Relaxed structures from a DFT study of Al on Si's site at the coherent twin boundary on (111) in Si (Fd-3m)

They can include metastable forms, forms that only their symmetry keeps from distorting, and reference structures, such as a clean host or a free molecule. Many lattices were held, and may come from another functional. Learned potentials proposed many of the starting structures, and made any amorphous part.

A periodic cell with the fault and a point defect at one site (1 Al and 287 Si atoms, charge -1), relaxed in r2SCAN:
288
Lattice="11.54 -6.6626 0 0 13.3252 0 0 0 37.7229" pbc="T T T"
Si 5.77 -3.325 2.346
Si 9.621 -3.333 2.345
Si 0.002 0.002 2.348
Si 3.846 0.004 2.318
Si 7.692 0.002 2.348
Si 1.927 3.33 2.319
Si 5.767 3.33 2.319
Si 9.612 3.33 2.345
Si 0.005 6.661 2.345
Si 3.847 6.661 2.347
Si 7.689 6.661 2.345
Si 1.923 10 2.345
Si 7.694 -4.441 3.126
Si 1.929 -1.105 3.132
Si 5.765 -1.104 3.132
Si 9.618 -1.11 3.128
Si 0.007 2.224 3.132
Si 3.847 2.221 3.065
Si 7.686 2.224 3.133
Si 1.925 5.546 3.132
Si 5.769 5.546 3.132
Si 9.615 5.553 3.128
Si 0 8.885 3.126
Si 3.847 8.885 3.128
Si 11.524 -4.456 5.493
Si 7.693 -4.442 5.484
Si 5.791 -1.116 5.493
Si 9.623 -1.114 5.486
Al 3.846 2.222 5.481
Si 7.709 2.206 5.494
Si 9.611 5.549 5.486
Si 1.928 5.573 5.493
Si 5.765 5.573 5.493
Si 0 8.883 5.484
Si 3.847 8.891 5.486
Si 1.902 12.209 5.493
Si 3.847 -2.211 6.258
Si 7.704 -2.233 6.261
Si 1.877 1.085 6.282
Si 5.816 1.084 6.282
Si 9.633 1.108 6.261
Si 0.008 4.438 6.259
Si 7.685 4.438 6.259
Si 11.53 4.43 6.261
Si 3.847 4.496 6.282
Si 1.918 7.788 6.261
Si 5.775 7.788 6.261
Si 9.601 7.771 6.261
Si 3.846 -2.218 8.615
Si 7.696 -2.221 8.618
Si 1.901 1.097 8.621
Si 5.79 1.097 8.621
Si 9.617 1.107 8.618
Si 0.003 4.44 8.616
Si 7.689 4.439 8.615
Si 11.536 4.442 8.618
Si 3.846 4.465 8.621
Si 1.925 7.775 8.618
Si 5.767 7.775 8.618
Si 9.615 7.77 8.618
Si 5.771 -3.329 9.403
Si 9.618 -3.333 9.403
Si 3.846 0.005 9.396
Si 7.701 -0.005 9.424
Si 1.928 3.327 9.396
Si 5.764 3.327 9.396
Si 9.614 3.329 9.403
Si 0.002 6.662 9.403
Si 3.847 6.671 9.424
Si 7.691 6.662 9.403
Si 11.532 6.658 9.425
Si 1.922 9.996 9.403
Si 5.77 -3.331 11.779
Si 9.617 -3.333 11.779
Si 3.846 -0.002 11.771
Si 7.7 -0.005 11.792
Si 1.923 3.33 11.772
Si 5.77 3.33 11.772
Si 9.615 3.329 11.778
Si 0.001 6.662 11.779
Si 3.846 6.67 11.792
Si 7.692 6.662 11.779
Si 11.532 6.657 11.793
Si 1.922 9.994 11.778
Si 3.846 -2.22 12.566
Si 7.694 -2.226 12.573
Si 1.923 1.109 12.564
Si 5.769 1.109 12.564
Si 9.62 1.11 12.573
Si 0.001 4.44 12.566
Si 3.846 4.441 12.564
Si 7.691 4.44 12.566
Si 11.538 4.437 12.573
Si 1.921 7.775 12.573
Si 5.772 7.775 12.573
Si 9.612 7.773 12.573
Si 7.693 -2.224 14.924
Si 1.923 1.109 14.917
Si 5.769 1.109 14.918
Si 9.619 1.11 14.924
Si 0 4.441 14.919
Si 3.847 4.44 14.917
Si 7.693 4.441 14.919
Si 1.921 7.773 14.924
Si 5.772 7.773 14.924
Si 9.614 7.773 14.925
Si -0.001 11.101 14.924
Si 3.846 11.103 14.919
Si 7.693 -4.443 15.713
Si 1.923 -1.111 15.705
Si 5.769 -1.111 15.705
Si 9.617 -1.112 15.706
Si 0 2.22 15.704
Si 3.846 2.22 15.704
Si 7.692 2.22 15.704
Si 1.923 5.55 15.704
Si 5.769 5.55 15.704
Si 9.616 5.551 15.706
Si 0 8.882 15.713
Si 3.846 8.883 15.706
Si 7.693 -4.443 18.065
Si 1.923 -1.112 18.06
Si 5.77 -1.112 18.059
Si 9.617 -1.112 18.061
Si 0 2.22 18.059
Si 3.846 2.22 18.059
Si 7.693 2.22 18.059
Si 1.923 5.551 18.059
Si 5.77 5.551 18.059
Si 9.616 5.551 18.061
Si 0 8.882 18.065
Si 3.847 8.883 18.061
Si 5.769 -3.332 18.848
Si 9.617 -3.333 18.847
Si 3.846 -0.001 18.845
Si 7.693 -0.001 18.845
Si 1.923 3.33 18.845
Si 5.769 3.33 18.845
Si 9.615 3.33 18.847
Si 0 6.66 18.847
Si 3.846 6.661 18.845
Si 7.693 6.66 18.847
Si 1.923 9.993 18.847
Si 0 13.324 18.845
Si 5.769 -3.332 21.202
Si 9.617 -3.332 21.202
Si 0 -0.001 21.2
Si 3.846 -0.001 21.2
Si 7.693 -0.001 21.2
Si 1.923 3.33 21.2
Si 5.77 3.33 21.2
Si 9.616 3.33 21.202
Si 0 6.661 21.202
Si 3.847 6.661 21.2
Si 7.693 6.661 21.202
Si 1.923 9.993 21.202
Si 3.846 -2.221 21.987
Si 7.693 -2.222 21.987
Si 1.923 1.109 21.986
Si 5.77 1.109 21.986
Si 9.616 1.109 21.986
Si 0 4.44 21.987
Si 3.846 4.441 21.986
Si 7.692 4.44 21.987
Si 1.923 7.772 21.987
Si 5.769 7.772 21.987
Si 9.616 7.772 21.986
Si -0.001 11.103 21.987
Si 9.617 -5.553 24.341
Si 3.847 -2.222 24.341
Si 7.693 -2.222 24.341
Si 1.923 1.11 24.341
Si 5.77 1.11 24.341
Si 9.617 1.109 24.341
Si 0 4.441 24.341
Si 3.847 4.441 24.341
Si 7.693 4.441 24.341
Si 1.923 7.772 24.341
Si 5.77 7.772 24.341
Si 0 11.104 24.341
Si 7.693 -4.443 25.126
Si 1.923 -1.111 25.126
Si 5.77 -1.111 25.126
Si 9.617 -1.111 25.126
Si 0 2.22 25.126
Si 3.846 2.22 25.126
Si 7.693 2.22 25.126
Si 1.923 5.551 25.126
Si 5.77 5.551 25.126
Si 9.616 5.551 25.126
Si 0 8.883 25.126
Si 3.846 8.883 25.126
Si 7.693 -4.442 27.478
Si 1.924 -1.111 27.478
Si 5.77 -1.111 27.478
Si 9.617 -1.111 27.478
Si 0 2.221 27.478
Si 3.847 2.221 27.479
Si 7.693 2.221 27.478
Si 1.923 5.552 27.478
Si 5.771 5.552 27.478
Si 9.617 5.552 27.478
Si 0 8.883 27.478
Si 3.847 8.883 27.479
Si 5.77 -3.332 28.268
Si 9.617 -3.332 28.267
Si 0.001 0 28.266
Si 3.847 0 28.268
Si 7.693 0 28.265
Si 1.923 3.331 28.268
Si 5.77 3.331 28.268
Si 9.617 3.331 28.267
Si 0 6.662 28.268
Si 3.847 6.662 28.266
Si 7.693 6.662 28.267
Si 1.923 9.993 28.267
Si 5.77 -3.332 30.642
Si 9.616 -3.332 30.641
Si 0.001 0.001 30.638
Si 3.847 0 30.642
Si 7.692 0.001 30.638
Si 1.924 3.331 30.641
Si 5.77 3.331 30.642
Si 9.617 3.331 30.641
Si 0 6.663 30.641
Si 3.847 6.661 30.638
Si 7.694 6.663 30.641
Si 1.923 9.994 30.641
Si 7.694 -4.442 31.431
Si 1.923 -1.11 31.429
Si 5.771 -1.11 31.429
Si 9.615 -1.109 31.427
Si 0 2.221 31.429
Si 3.847 2.221 31.432
Si 7.694 2.221 31.429
Si 1.924 5.552 31.43
Si 5.77 5.553 31.43
Si 9.619 5.554 31.426
Si 0 8.884 31.431
Si 3.847 8.881 31.427
Si 7.693 -4.442 33.785
Si 1.923 -1.111 33.782
Si 5.77 -1.111 33.782
Si 9.613 -1.108 33.778
Si -0.001 2.221 33.782
Si 3.847 2.221 33.785
Si 7.694 2.221 33.782
Si 1.923 5.553 33.782
Si 5.77 5.553 33.783
Si 9.62 5.555 33.778
Si 0 8.884 33.785
Si 3.846 8.879 33.779
Si 9.617 -5.552 34.57
Si 7.693 -2.22 34.57
Si 11.535 -2.218 34.559
Si 1.922 1.11 34.569
Si 5.771 1.11 34.569
Si 9.616 1.111 34.57
Si 3.847 4.443 34.57
Si 7.699 4.445 34.559
Si 1.923 7.773 34.57
Si 5.77 7.773 34.57
Si 0.001 11.105 34.57
Si 3.847 11.099 34.559
Si 9.617 -5.551 36.926
Si 7.693 -2.22 36.926
Si 11.532 -2.216 36.91
Si 1.924 1.111 36.924
Si 5.769 1.111 36.924
Si 9.616 1.112 36.926
Si 3.846 4.441 36.924
Si 7.7 4.446 36.91
Si 1.923 7.773 36.926
Si 5.77 7.773 36.926
Si 0.001 11.105 36.926
Si 3.847 11.096 36.91
Si 5.769 -3.331 37.711
Si 9.617 -3.33 37.71
Si 0.001 0.001 37.713
Si 3.847 -0.016 37.695
Si 7.693 0.001 37.713
Si 1.909 3.34 37.696
Si 5.784 3.339 37.696
Si 9.616 3.333 37.71
Si -0.001 6.663 37.71
Si 3.847 6.662 37.713
Si 7.694 6.662 37.71
Si 1.925 9.994 37.71

A periodic cell with the fault and a point defect at one site (1 Al and 287 Si atoms, charge -1), relaxed in r2SCAN:
288
Lattice="11.54 -6.6626 0 0 13.3252 0 0 0 37.7229" pbc="T T T"
Si 9.6 -3.329 2.344
Si 3.846 -0.053 2.322
Si 0.008 0.006 2.347
Si 7.685 0.005 2.347
Si 11.53 0.012 2.345
Si 9.632 3.334 2.345
Si 1.877 3.358 2.322
Si 5.816 3.358 2.322
Si 3.846 6.653 2.347
Si 7.703 6.675 2.344
Si 1.917 9.979 2.345
Si 5.775 9.979 2.345
Si 7.693 -4.442 3.122
Si 11.524 -4.426 3.112
Si 5.764 -1.131 3.112
Si 9.611 -1.107 3.12
Al 3.847 2.221 3.123
Si 7.709 2.237 3.113
Si 1.902 5.558 3.113
Si 5.791 5.558 3.113
Si 9.623 5.556 3.12
Si 0 8.884 3.122
Si 3.846 8.876 3.12
Si 1.929 12.194 3.112
Si 7.693 -4.442 5.48
Si 1.925 -1.103 5.473
Si 5.768 -1.103 5.473
Si 9.616 -1.11 5.478
Si 0.007 2.219 5.474
Si 3.846 2.221 5.538
Si 7.686 2.219 5.474
Si 1.928 5.547 5.474
Si 5.765 5.547 5.474
Si 9.617 5.553 5.478
Si 0 8.884 5.48
Si 3.847 8.883 5.478
Si 9.621 -5.55 6.26
Si 3.847 -2.219 6.257
Si 7.689 -2.218 6.26
Si 1.927 1.113 6.285
Si 5.766 1.113 6.285
Si 9.612 1.113 6.26
Si 0.002 4.441 6.258
Si 3.847 4.438 6.285
Si 7.692 4.441 6.258
Si 1.924 7.768 6.26
Si 5.77 7.768 6.26
Si 0.004 11.108 6.26
Si 3.846 -2.22 8.613
Si 7.694 -2.22 8.616
Si 1.909 1.102 8.63
Si 5.783 1.102 8.63
Si 9.616 1.109 8.616
Si 0.001 4.441 8.614
Si 7.691 4.441 8.614
Si 11.538 4.442 8.616
Si 3.846 4.458 8.63
Si 1.924 7.774 8.616
Si 5.768 7.774 8.616
Si 9.616 7.772 8.616
Si 5.77 -3.33 9.403
Si 9.617 -3.332 9.403
Si 3.846 0.001 9.404
Si 7.701 -0.004 9.419
Si 1.924 3.331 9.404
Si 5.769 3.331 9.405
Si 9.615 3.33 9.403
Si 0.001 6.663 9.403
Si 3.847 6.672 9.419
Si 7.692 6.663 9.403
Si 11.532 6.658 9.419
Si 1.922 9.995 9.403
Si 5.77 -3.331 11.778
Si 9.616 -3.332 11.778
Si 3.846 -0.001 11.778
Si 7.697 -0.003 11.789
Si 1.922 3.332 11.778
Si 5.77 3.332 11.779
Si 9.616 3.331 11.778
Si 0 6.663 11.778
Si 3.846 6.668 11.788
Si 7.692 6.663 11.778
Si 11.535 6.66 11.789
Si 1.922 9.995 11.778
Si 9.613 -5.551 12.571
Si 3.846 -2.221 12.568
Si 7.693 -2.223 12.571
Si 1.922 1.11 12.567
Si 5.77 1.11 12.568
Si 9.619 1.111 12.571
Si -0.001 4.442 12.568
Si 3.846 4.442 12.567
Si 7.693 4.442 12.568
Si 11.538 4.439 12.571
Si 1.921 7.775 12.571
Si 5.771 7.775 12.571
Si 9.615 -5.551 14.923
Si 3.846 -2.221 14.92
Si 7.693 -2.222 14.923
Si 1.923 1.11 14.92
Si 5.77 1.11 14.92
Si 9.618 1.111 14.923
Si -0.001 4.442 14.921
Si 3.846 4.442 14.92
Si 7.694 4.442 14.92
Si 1.922 7.774 14.923
Si 5.771 7.774 14.923
Si 0 11.103 14.923
Si 7.693 -4.442 15.711
Si 1.923 -1.111 15.706
Si 5.769 -1.111 15.706
Si 9.616 -1.11 15.707
Si 0 2.221 15.706
Si 3.846 2.221 15.705
Si 7.693 2.221 15.706
Si 1.923 5.552 15.705
Si 5.77 5.552 15.705
Si 9.616 5.552 15.707
Si 0 8.883 15.711
Si 3.846 8.883 15.707
Si 7.693 -4.442 18.064
Si 1.923 -1.111 18.06
Si 5.77 -1.111 18.061
Si 9.617 -1.111 18.061
Si 0 2.221 18.06
Si 3.847 2.221 18.06
Si 7.693 2.221 18.06
Si 1.923 5.552 18.06
Si 5.77 5.552 18.06
Si 9.617 5.552 18.061
Si 0 8.883 18.064
Si 3.847 8.883 18.061
Si 5.77 -3.331 18.848
Si 9.617 -3.331 18.848
Si 0 0 18.846
Si 3.846 0 18.846
Si 7.693 0 18.846
Si 1.923 3.331 18.846
Si 5.77 3.331 18.846
Si 9.616 3.331 18.847
Si 0 6.662 18.848
Si 3.847 6.662 18.846
Si 7.693 6.662 18.847
Si 1.924 9.994 18.848
Si 5.77 -3.332 21.202
Si 9.617 -3.332 21.202
Si 0 0 21.201
Si 3.847 0 21.201
Si 7.694 0 21.201
Si 1.924 3.331 21.201
Si 5.77 3.331 21.201
Si 9.617 3.331 21.202
Si 0 6.662 21.202
Si 3.847 6.662 21.201
Si 7.694 6.662 21.202
Si 1.924 9.994 21.202
Si 9.617 -5.553 21.987
Si 3.847 -2.221 21.987
Si 7.693 -2.221 21.987
Si 1.923 1.11 21.987
Si 5.77 1.11 21.987
Si 9.617 1.11 21.987
Si 0 4.441 21.987
Si 3.847 4.441 21.987
Si 7.693 4.441 21.987
Si 1.924 7.773 21.987
Si 5.77 7.772 21.987
Si 0 11.104 21.987
Si 9.617 -5.553 24.342
Si 3.847 -2.221 24.341
Si 7.694 -2.221 24.342
Si 1.924 1.11 24.341
Si 5.77 1.11 24.341
Si 9.617 1.11 24.342
Si 0 4.441 24.341
Si 3.847 4.441 24.341
Si 7.694 4.441 24.341
Si 1.924 7.773 24.342
Si 5.77 7.773 24.342
Si 0 11.104 24.342
Si 7.694 -4.442 25.127
Si 1.924 -1.111 25.126
Si 5.77 -1.111 25.126
Si 9.617 -1.111 25.127
Si 0 2.221 25.126
Si 3.847 2.22 25.127
Si 7.693 2.221 25.126
Si 1.923 5.551 25.126
Si 5.77 5.551 25.126
Si 9.617 5.551 25.127
Si 0 8.883 25.127
Si 3.847 8.883 25.127
Si 7.694 -4.442 27.479
Si 1.925 -1.111 27.479
Si 5.77 -1.111 27.479
Si 9.618 -1.111 27.479
Si 0.001 2.221 27.479
Si 3.847 2.221 27.479
Si 7.694 2.221 27.478
Si 1.924 5.551 27.479
Si 5.771 5.551 27.478
Si 9.617 5.552 27.479
Si 0.001 8.883 27.479
Si 3.847 8.883 27.48
Si 5.771 -3.332 28.269
Si 9.617 -3.332 28.268
Si 0.001 0 28.265
Si 3.847 0 28.269
Si 7.693 0 28.265
Si 1.924 3.331 28.269
Si 5.77 3.331 28.269
Si 9.617 3.33 28.268
Si 0.001 6.662 28.269
Si 3.847 6.661 28.265
Si 7.693 6.662 28.268
Si 1.924 9.994 28.268
Si 5.77 -3.332 30.642
Si 9.617 -3.332 30.642
Si 0.002 0.001 30.637
Si 3.847 0 30.643
Si 7.692 0.001 30.637
Si 1.924 3.331 30.643
Si 5.77 3.331 30.643
Si 9.617 3.331 30.642
Si 0 6.662 30.642
Si 3.847 6.66 30.637
Si 7.693 6.662 30.642
Si 1.923 9.994 30.642
Si 7.694 -4.442 31.432
Si 1.924 -1.11 31.431
Si 5.771 -1.11 31.43
Si 9.613 -1.109 31.425
Si 0.001 2.22 31.431
Si 3.847 2.221 31.434
Si 7.694 2.22 31.431
Si 1.925 5.552 31.431
Si 5.77 5.552 31.431
Si 9.621 5.554 31.425
Si 0.001 8.883 31.432
Si 3.847 8.879 31.425
Si 7.693 -4.442 33.786
Si 1.924 -1.11 33.784
Si 5.769 -1.11 33.784
Si 9.61 -1.107 33.776
Si 0.001 2.221 33.784
Si 3.846 2.22 33.789
Si 7.692 2.221 33.784
Si 1.923 5.551 33.784
Si 5.769 5.551 33.784
Si 9.623 5.555 33.776
Si 0 8.883 33.786
Si 3.846 8.876 33.776
Si 9.618 -5.552 34.569
Si 7.691 -2.22 34.569
Si 11.531 -2.216 34.555
Si 1.923 1.11 34.576
Si 5.77 1.11 34.576
Si 9.615 1.111 34.57
Si 3.847 4.441 34.576
Si 7.702 4.446 34.555
Si 1.923 7.771 34.57
Si 5.77 7.771 34.57
Si 0.002 11.105 34.569
Si 3.847 11.094 34.555
Si 9.618 -5.551 36.926
Si 7.691 -2.22 36.926
Si 11.532 -2.217 36.904
Si 1.928 1.113 36.933
Si 5.764 1.113 36.932
Si 9.615 1.112 36.926
Si 3.846 4.435 36.933
Si 7.7 4.446 36.904
Si 1.923 7.771 36.926
Si 5.77 7.771 36.926
Si 0.001 11.105 36.926
Si 3.846 11.096 36.904
Si 9.616 -3.328 37.708
Si 0.003 0.002 37.712
Si 3.846 -0.024 37.704
Si 7.689 0.002 37.712
Si 11.537 -0.001 37.708
Si 1.902 3.343 37.704
Si 5.79 3.343 37.705
Si 9.617 3.334 37.708
Si 3.847 6.659 37.712
Si 7.696 6.661 37.708
Si 1.925 9.992 37.708
Si 5.768 9.992 37.708

A periodic cell with the fault and a point defect at one site (1 Al and 287 Si atoms, charge -1), relaxed in r2SCAN:
288
Lattice="11.54 -6.6626 0 0 13.3252 0 0 0 37.7229" pbc="T T T"
Si 5.769 -3.33 2.338
Si 9.622 -3.336 2.334
Si 3.84 0 2.334
Si 7.693 0.001 2.34
Si 1.919 3.327 2.334
Si 5.771 3.333 2.338
Si 9.619 3.339 2.334
Si 0 6.663 2.338
Si 3.847 6.664 2.34
Si 7.701 6.662 2.334
Si 1.921 10.002 2.334
Si 0 0.001 2.402
Si 7.695 -4.441 3.119
Si 1.921 -1.108 3.146
Si 5.766 -1.107 3.12
Si 9.617 -1.115 3.121
Si 0 2.219 3.146
Si 3.846 2.221 3.119
Si 7.698 2.225 3.12
Si 1.924 5.548 3.12
Si 5.775 5.556 3.12
Si 9.62 5.555 3.146
Si 0 8.886 3.119
Si 3.842 8.887 3.12
Si 7.694 -4.441 5.476
Si 1.937 -1.117 5.492
Si 5.77 -1.111 5.478
Si 9.618 -1.109 5.478
Si 0 2.238 5.492
Si 3.845 2.221 5.476
Si 7.692 2.223 5.478
Si 9.603 5.545 5.492
Si 1.922 5.554 5.478
Si 5.77 5.552 5.478
Si 0 8.886 5.476
Si 3.848 8.885 5.478
Si 9.618 -5.551 6.263
Si 3.854 -2.224 6.277
Si 7.694 -2.22 6.262
Si 1.922 1.111 6.263
Si 5.769 1.111 6.262
Si 9.617 1.113 6.262
Si 3.846 4.443 6.262
Si 7.686 4.439 6.277
Si 0 4.452 6.277
Si 1.924 7.775 6.262
Si 5.771 7.774 6.262
Si 0 11.107 6.263
Si 9.615 -5.551 8.616
Si 3.853 -2.224 8.626
Si 7.694 -2.22 8.616
Si 1.924 1.112 8.616
Si 5.769 1.111 8.616
Si 9.616 1.112 8.616
Si 0 4.45 8.626
Si 3.846 4.442 8.616
Si 7.687 4.439 8.626
Si 1.923 7.775 8.616
Si 5.77 7.773 8.616
Si 0 11.104 8.616
Si 5.774 -3.333 9.411
Si 9.617 -3.33 9.407
Si 0 0.001 9.404
Si 3.847 0 9.407
Si 7.693 0.001 9.405
Si 1.923 3.333 9.407
Si 5.765 3.33 9.411
Si 9.616 3.332 9.407
Si 0 6.669 9.411
Si 3.846 6.664 9.405
Si 7.693 6.663 9.407
Si 1.924 9.995 9.407
Si 5.772 -3.332 11.784
Si 9.617 -3.331 11.78
Si 0 0.001 11.778
Si 3.847 0 11.78
Si 7.693 0 11.779
Si 1.923 3.332 11.78
Si 5.768 3.33 11.784
Si 9.616 3.332 11.78
Si 0 6.666 11.784
Si 3.847 6.663 11.779
Si 7.693 6.663 11.78
Si 1.923 9.994 11.78
Si 9.617 -5.552 12.568
Si 3.847 -2.221 12.568
Si 7.694 -2.22 12.57
Si 1.923 1.111 12.568
Si 5.77 1.11 12.57
Si 9.615 1.111 12.57
Si 0 4.443 12.568
Si 3.845 4.443 12.57
Si 7.692 4.442 12.569
Si 1.924 7.774 12.57
Si 5.77 7.772 12.57
Si 0 11.105 12.568
Si 9.617 -5.552 14.921
Si 3.847 -2.221 14.921
Si 7.694 -2.22 14.922
Si 1.923 1.111 14.921
Si 5.77 1.11 14.922
Si 9.616 1.111 14.922
Si 0 4.442 14.921
Si 3.846 4.442 14.923
Si 7.693 4.442 14.921
Si 1.924 7.773 14.922
Si 5.77 7.773 14.922
Si 0 11.105 14.921
Si 7.693 -4.442 15.706
Si 1.923 -1.11 15.706
Si 5.77 -1.111 15.707
Si 9.617 -1.11 15.707
Si 0 2.221 15.706
Si 3.846 2.221 15.706
Si 7.693 2.221 15.707
Si 1.923 5.552 15.707
Si 5.77 5.552 15.707
Si 9.617 5.552 15.706
Si 0 8.884 15.706
Si 3.847 8.884 15.707
Si 7.694 -4.442 18.061
Si 1.923 -1.11 18.061
Si 5.77 -1.11 18.061
Si 9.617 -1.11 18.061
Si 0 2.221 18.061
Si 3.847 2.221 18.061
Si 7.694 2.221 18.061
Si 1.923 5.552 18.061
Si 5.77 5.552 18.061
Si 9.617 5.552 18.061
Si 0 8.884 18.061
Si 3.847 8.884 18.061
Si 5.77 -3.331 18.847
Si 9.617 -3.331 18.847
Si 0 0 18.847
Si 3.847 0 18.847
Si 7.693 0 18.847
Si 1.923 3.331 18.847
Si 5.77 3.331 18.847
Si 9.617 3.331 18.847
Si 0 6.663 18.847
Si 3.847 6.663 18.847
Si 7.694 6.663 18.847
Si 1.923 9.994 18.847
Si 5.77 -3.331 21.201
Si 9.617 -3.332 21.201
Si 0 0 21.202
Si 3.847 0 21.201
Si 7.694 0 21.201
Si 1.924 3.331 21.201
Si 5.771 3.331 21.201
Si 9.617 3.331 21.201
Si 0 6.662 21.201
Si 3.847 6.662 21.201
Si 7.694 6.663 21.201
Si 1.923 9.994 21.201
Si 9.617 -5.552 21.987
Si 3.846 -2.221 21.987
Si 7.693 -2.221 21.987
Si 1.923 1.11 21.987
Si 5.77 1.11 21.987
Si 9.617 1.11 21.987
Si 0 4.441 21.987
Si 3.847 4.441 21.987
Si 7.694 4.442 21.987
Si 1.923 7.773 21.987
Si 5.77 7.773 21.987
Si 0 11.104 21.987
Si 9.617 -5.552 24.342
Si 3.847 -2.221 24.342
Si 7.693 -2.222 24.341
Si 1.924 1.11 24.342
Si 5.77 1.111 24.341
Si 9.618 1.11 24.341
Si 0 4.441 24.342
Si 3.848 4.441 24.341
Si 7.694 4.442 24.342
Si 1.923 7.772 24.341
Si 5.77 7.773 24.341
Si 0 11.104 24.342
Si 7.693 -4.442 25.127
Si 1.923 -1.111 25.127
Si 5.77 -1.11 25.125
Si 9.616 -1.112 25.125
Si 0 2.22 25.127
Si 3.847 2.22 25.127
Si 7.695 2.22 25.125
Si 1.924 5.551 25.125
Si 5.77 5.553 25.125
Si 9.617 5.552 25.127
Si 0 8.883 25.127
Si 3.846 8.883 25.125
Si 7.693 -4.441 27.48
Si 1.923 -1.11 27.48
Si 5.77 -1.109 27.477
Si 9.616 -1.112 27.477
Si 0.001 2.22 27.48
Si 3.848 2.221 27.48
Si 7.696 2.22 27.477
Si 1.926 5.55 27.477
Si 5.771 5.554 27.477
Si 9.618 5.552 27.48
Si 0.001 8.882 27.48
Si 3.846 8.883 27.477
Si 5.767 -3.33 28.263
Si 9.617 -3.332 28.268
Si 0.001 -0.001 28.272
Si 3.847 -0.001 28.268
Si 7.694 -0.001 28.268
Si 1.924 3.33 28.268
Si 5.774 3.333 28.263
Si 9.617 3.331 28.268
Si 0.001 6.658 28.263
Si 3.847 6.662 28.268
Si 7.694 6.662 28.268
Si 1.924 9.994 28.268
Si 5.764 -3.328 30.634
Si 9.617 -3.334 30.642
Si 0.001 0 30.647
Si 3.846 0.001 30.642
Si 7.694 0 30.643
Si 1.925 3.329 30.642
Si 5.777 3.335 30.634
Si 9.619 3.331 30.642
Si 0.001 6.654 30.634
Si 3.847 6.662 30.643
Si 7.695 6.664 30.642
Si 1.922 9.994 30.642
Si 7.684 -4.436 31.419
Si 1.924 -1.111 31.438
Si 5.769 -1.109 31.431
Si 9.617 -1.113 31.431
Si 0.001 2.221 31.438
Si 3.857 2.226 31.419
Si 7.696 2.221 31.431
Si 1.925 5.55 31.431
Si 5.773 5.553 31.431
Si 9.618 5.552 31.438
Si 0.001 8.872 31.419
Si 3.845 8.884 31.431
Si 7.687 -4.438 33.766
Si 1.919 -1.108 33.793
Si 5.769 -1.109 33.786
Si 9.617 -1.113 33.786
Si 0.001 2.215 33.793
Si 3.854 2.225 33.766
Si 7.696 2.222 33.786
Si 1.924 5.55 33.786
Si 5.772 5.554 33.786
Si 9.622 5.555 33.792
Si 0.001 8.876 33.766
Si 3.845 8.884 33.786
Si 9.597 -5.54 34.564
Si 3.844 -2.219 34.57
Si 7.691 -2.221 34.568
Si 1.944 1.122 34.564
Si 5.772 1.114 34.568
Si 9.619 1.108 34.568
Si 0.001 4.438 34.571
Si 3.85 4.441 34.568
Si 7.697 4.444 34.57
Si 1.922 7.771 34.568
Si 5.77 7.776 34.568
Si 0.001 11.081 34.564
Si 9.571 -5.525 36.905
Si 3.839 -2.216 36.928
Si 7.684 -2.208 36.927
Si 1.97 1.138 36.905
Si 5.786 1.113 36.927
Si 9.611 1.096 36.927
Si 0 4.432 36.928
Si 7.702 4.447 36.928
Si 3.857 4.454 36.927
Si 1.929 7.759 36.927
Si 5.755 7.776 36.927
Si 0 11.051 36.904
Si 5.764 -3.327 37.702
Si 9.596 -3.325 37.696
Al 0.001 0.001 37.708
Si 3.862 0.016 37.696
Si 7.694 0.001 37.704
Si 1.944 3.337 37.696
Si 5.777 3.336 37.703
Si 9.623 3.311 37.696
Si 0 6.656 37.703
Si 3.847 6.663 37.704
Si 7.678 6.678 37.696
Si 1.918 9.974 37.696
